Relaxed structures: La3NiAl5

The amount of Sn in La3NiAl5 was varied, by putting it in place of one Al atom (6-fold site) in cells of 27, 18 and 9 atoms. In each cell the atoms and the lattice relaxed.

La3NiAl5 (P-62m), relaxed in PBEsol (our DFT code):
{"group": "P-62m", "cell": {"a": 7.162, "c": 4.464}, "sites": [["Al", "2d", "1/3", "2/3", 0.5], ["Al", "3g", 0, 0.7745, 0.5], ["La", "3f", 0, 0.3991, 0], ["Ni", "1a", 0, 0, 0]]}

La3NiAl5 (P-62m), relaxed in LDA (VASP):
{"group": "P-62m", "cell": {"a": 7.1, "c": 4.431}, "sites": [["Al", "2d", "1/3", "2/3", 0.5], ["Al", "3g", 0, 0.7745, 0.5], ["La", "3f", 0, 0.3986, 0], ["Ni", "1a", 0, 0, 0]]}

La3NiAl5 (P-62m), relaxed in HSE06 (our DFT code):
{"group": "P-62m", "cell": {"a": 7.249, "c": 4.533}, "sites": [["Al", "2d", "1/3", "2/3", 0.5], ["Al", "3g", 0, 0.7741, 0.5], ["La", "3f", 0, 0.3963, 0], ["Ni", "1a", 0, 0, 0]]}

La3NiAl5 (P-62m), relaxed in HISS+SOC (our DFT code):
{"group": "P-62m", "cell": {"a": 7.242, "c": 4.542}, "sites": [["Al", "2d", "1/3", "2/3", 0.5], ["Al", "3g", 0, 0.7743, 0.5], ["La", "3f", 0, 0.3966, 0], ["Ni", "1a", 0, 0, 0]]}

Sn substituting for Al (6-fold site) in La3NiAl5 (P-62m), 6.67% Sn, relaxed in r2SCAN (our DFT code):
27
Lattice="-7.2695 0.0285 4.5361 3.6588 -6.3372 4.535 3.6101 6.3098 4.5361" pbc="T T T"
Al -0.78 -1.466 2.258
Al 1.659 -0.058 2.258
Sn -0.873 1.512 2.297
La 1.445 -2.503 4.529
La -2.905 0.005 4.538
La 1.449 2.518 4.538
Ni 0.028 -0.048 4.589
Al -0.062 -4.167 6.814
Al -3.599 -2.127 6.802
Al 3.64 -2.03 6.814
Al -0.819 -1.405 6.8
Al 1.627 0.007 6.8
Al -0.818 1.416 6.814
Al -3.644 2.112 6.793
Al 3.642 2.054 6.802
Al -0.007 4.212 6.793
Ni -3.608 6.249 9.023
La -2.192 -3.8 9.092
La 1.427 -2.472 9.088
La -2.894 0.01 9.05
Ni -0.007 0.011 9.071
La 4.387 -0.001 9.092
La 1.438 2.511 9.05
La -2.192 3.796 9.062
Al -0.819 -1.404 11.35
Al 1.625 0.007 11.35
Al -0.817 1.414 11.301

Sn substituting for Al (6-fold site) in La3NiAl5 (P-62m), 6.67% Sn, relaxed in PBEsol (our DFT code):
27
Lattice="-7.2083 0.0264 4.4394 3.6266 -6.2815 4.4389 3.5813 6.2558 4.4394" pbc="T T T"
Al -0.777 -1.458 2.211
Al 1.651 -0.056 2.211
Sn -0.862 1.493 2.247
La 1.441 -2.496 4.433
La -2.895 0.002 4.442
La 1.446 2.508 4.442
Ni 0.025 -0.044 4.477
Al -3.614 2.092 6.647
Al -0.005 4.176 6.647
Al -0.059 -4.136 6.671
Al -3.573 -2.11 6.657
Al 3.611 -2.017 6.671
Al -0.814 -1.397 6.656
Al 1.617 0.007 6.656
Al -0.814 1.411 6.663
Al 3.614 2.04 6.657
Ni -3.585 6.21 8.843
La -2.167 -3.754 8.899
La 1.421 -2.462 8.895
La -2.883 0.007 8.858
Ni -0.008 0.013 8.877
La 4.335 0 8.899
La 1.435 2.5 8.858
La -2.165 3.75 8.87
Al -0.813 -1.399 11.107
Al 1.618 0.005 11.107
Al -0.812 1.406 11.069

Sn substituting for Al (6-fold site) in La3NiAl5 (P-62m), 6.67% Sn, relaxed in HSE06 (our DFT code):
27
Lattice="-7.2753 0.0183 4.5208 3.6533 -6.3277 4.5205 3.6218 6.3097 4.5208" pbc="T T T"
Al -0.793 -1.481 2.252
Al 1.679 -0.053 2.252
Sn -0.87 1.508 2.283
La 1.441 -2.496 4.516
La -2.899 0.001 4.521
La 1.449 2.512 4.521
Ni 0.02 -0.034 4.566
Al -0.062 -4.166 6.789
Al -3.607 -2.128 6.778
Al 3.639 -2.029 6.789
Al -0.827 -1.416 6.777
Al 1.64 0.009 6.777
Al -0.824 1.427 6.793
Al -3.641 2.108 6.774
Al 3.647 2.06 6.778
Al -0.005 4.208 6.774
La -2.887 0.004 9.022
Ni -0.006 0.01 9.043
La 1.44 2.502 9.022
La -2.192 3.796 9.035
Ni -3.614 6.26 8.999
La -2.198 -3.805 9.062
La 1.425 -2.468 9.054
La 4.394 0.001 9.062
Al -0.826 -1.421 11.312
Al 1.643 0.005 11.312
Al -0.819 1.419 11.266

Sn substituting for Al (6-fold site) in La3NiAl5 (P-62m), 6.67% Sn, relaxed in HISS+SOC (our DFT code):
27
Lattice="-7.2573 0.0163 4.5416 3.6427 -6.3093 4.5414 3.6145 6.2932 4.5416" pbc="T T T"
Al -0.794 -1.478 2.262
Al 1.677 -0.052 2.262
Sn -0.867 1.502 2.296
La 1.438 -2.491 4.537
La -2.894 0 4.54
La 1.447 2.506 4.54
Ni 0.017 -0.029 4.587
Al -0.062 -4.154 6.82
Al -3.598 -2.124 6.81
Al 3.628 -2.024 6.82
Al -0.826 -1.412 6.808
Al 1.636 0.009 6.808
Al -0.823 1.425 6.825
Al -3.63 2.102 6.804
Al 3.639 2.053 6.81
Al -0.005 4.195 6.804
Ni -3.605 6.243 9.041
La -2.193 -3.795 9.105
La 1.421 -2.461 9.095
La -2.882 0.003 9.063
Ni -0.008 0.015 9.085
La 4.384 0.002 9.105
La 1.439 2.497 9.063
La -2.184 3.782 9.076
Al -0.816 1.414 11.316
Al -0.825 -1.419 11.366
Al 1.642 0.005 11.366

Sn substituting for Al (6-fold site) in La3NiAl5 (P-62m), 10% Sn, relaxed in r2SCAN (our DFT code):
{"group": "Amm2", "cell": {"a": 9.054, "b": 12.57, "c": 7.356}, "sites": [["Al", "2b", 0.5, 0, 0.2226], ["Al", "4d", 0, 0.1124, 0.8808], ["Al", "4d", 0, 0.1715, 0.5048], ["Al", "4e", 0.5, 0.1124, 0.8901], ["Al", "4e", 0.5, 0.1664, 0.4986], ["La", "4c", 0.2507, 0, 0.6051], ["La", "8f", 0.2513, 0.1995, 0.1999], ["Ni", "4c", 0.2565, 0, 0.991], ["Sn", "2a", 0, 0, 0.2372]]}

Sn substituting for Al (6-fold site) in La3NiAl5 (P-62m), 10% Sn, relaxed in PBEsol (our DFT code):
{"group": "Amm2", "cell": {"a": 8.891, "b": 12.446, "c": 7.281}, "sites": [["Al", "2b", 0.5, 0, 0.2238], ["Al", "4d", 0, 0.1129, 0.8806], ["Al", "4d", 0, 0.1715, 0.5045], ["Al", "4e", 0.5, 0.1129, 0.8892], ["Al", "4e", 0.5, 0.1663, 0.4988], ["La", "4c", 0.2507, 0, 0.6034], ["La", "8f", 0.2513, 0.2003, 0.2006], ["Ni", "4c", 0.255, 0, 0.9921], ["Sn", "2a", 0, 0, 0.2366]]}

Sn substituting for Al (6-fold site) in La3NiAl5 (P-62m), 10% Sn, relaxed in HSE06 (our DFT code):
{"group": "Amm2", "cell": {"a": 9.019, "b": 12.594, "c": 7.34}, "sites": [["Al", "2a", 0, 0, 0.7755], ["Al", "4d", 0, 0.1135, 0.1112], ["Al", "4d", 0, 0.1663, 0.5008], ["Al", "4e", 0.5, 0.1135, 0.1205], ["Al", "4e", 0.5, 0.1711, 0.4956], ["La", "4c", 0.2497, 0, 0.3953], ["La", "8f", 0.249, 0.1994, 0.8004], ["Ni", "4c", 0.2438, 0, 0.0066], ["Sn", "2b", 0.5, 0, 0.763]]}

Sn substituting for Al (6-fold site) in La3NiAl5 (P-62m), 10% Sn, relaxed in HISS+SOC (our DFT code):
{"group": "Amm2", "cell": {"a": 9.04, "b": 12.573, "c": 7.327}, "sites": [["Al", "2b", 0.5, 0, 0.2242], ["Al", "4d", 0, 0.1135, 0.8795], ["Al", "4d", 0, 0.1709, 0.5041], ["Al", "4e", 0.5, 0.1134, 0.8889], ["Al", "4e", 0.5, 0.1662, 0.4992], ["La", "4c", 0.2502, 0, 0.6044], ["La", "8f", 0.2508, 0.1995, 0.1997], ["Ni", "4c", 0.2561, 0, 0.994], ["Sn", "2a", 0, 0, 0.2368]]}

Sn substituting for Al (6-fold site) in La3NiAl5 (P-62m), 20% Sn, relaxed in r2SCAN (our DFT code):
9
Lattice="0 0 4.5355 3.5612 6.371 0 -7.298 0.1015 0" pbc="T T T"
La -2.914 0.048 0
La 1.415 2.548 0
La -2.275 3.941 0
Ni -3.658 6.336 0
Sn -0.89 1.541 2.268
Al -3.744 2.184 2.268
Al -0.019 4.334 2.268
Al -4.518 5.012 2.268
Al -2.082 6.419 2.268

Sn substituting for Al (6-fold site) in La3NiAl5 (P-62m), 20% Sn, relaxed in PBEsol (our DFT code):
9
Lattice="0 0 4.442 3.5421 6.3167 0 -7.2414 0.0908 0" pbc="T T T"
La -2.905 0.041 0
La 1.417 2.536 0
La -2.247 3.891 0
Ni -3.636 6.299 0
Sn -0.875 1.515 2.221
Al -3.706 2.158 2.221
Al -0.016 4.289 2.221
Al -4.479 4.953 2.221
Al -2.05 6.355 2.221

Sn substituting for Al (6-fold site) in La3NiAl5 (P-62m), 20% Sn, relaxed in LDA (VASP):
9
Lattice="0 0 4.4061 3.5049 6.2709 0 -7.1832 0.1002 0" pbc="T T T"
La -2.881 0.044 0
La 1.403 2.517 0
La -2.236 3.873 0
Ni -3.613 6.258 0
Sn -0.871 1.508 2.203
Al -3.682 2.147 2.203
Al -0.018 4.262 2.203
Al -4.449 4.929 2.203
Al -2.044 6.318 2.203

Sn substituting for Al (6-fold site) in La3NiAl5 (P-62m), 20% Sn, relaxed in HSE06 (our DFT code):
9
Lattice="0 0 4.507 3.5815 6.3721 0 -7.3092 0.0844 0" pbc="T T T"
La -2.919 0.037 0
La 1.427 2.547 0
La -2.268 3.928 0
Ni -3.671 6.359 0
Sn -0.886 1.534 2.254
Al -3.736 2.173 2.254
Al -0.014 4.322 2.254
Al -4.517 4.981 2.254
Al -2.055 6.402 2.254

Sn substituting for Al (6-fold site) in La3NiAl5 (P-62m), 20% Sn, relaxed in HISS+SOC (our DFT code):
9
Lattice="0 0 4.5236 3.5711 6.3549 0 -7.289 0.0848 0" pbc="T T T"
La -2.912 0.038 0
La 1.424 2.541 0
La -2.26 3.914 0
Ni -3.666 6.349 0
Sn -0.883 1.53 2.262
Al -3.724 2.166 2.262
Al -0.014 4.308 2.262
Al -4.504 4.968 2.262
Al -2.05 6.384 2.262
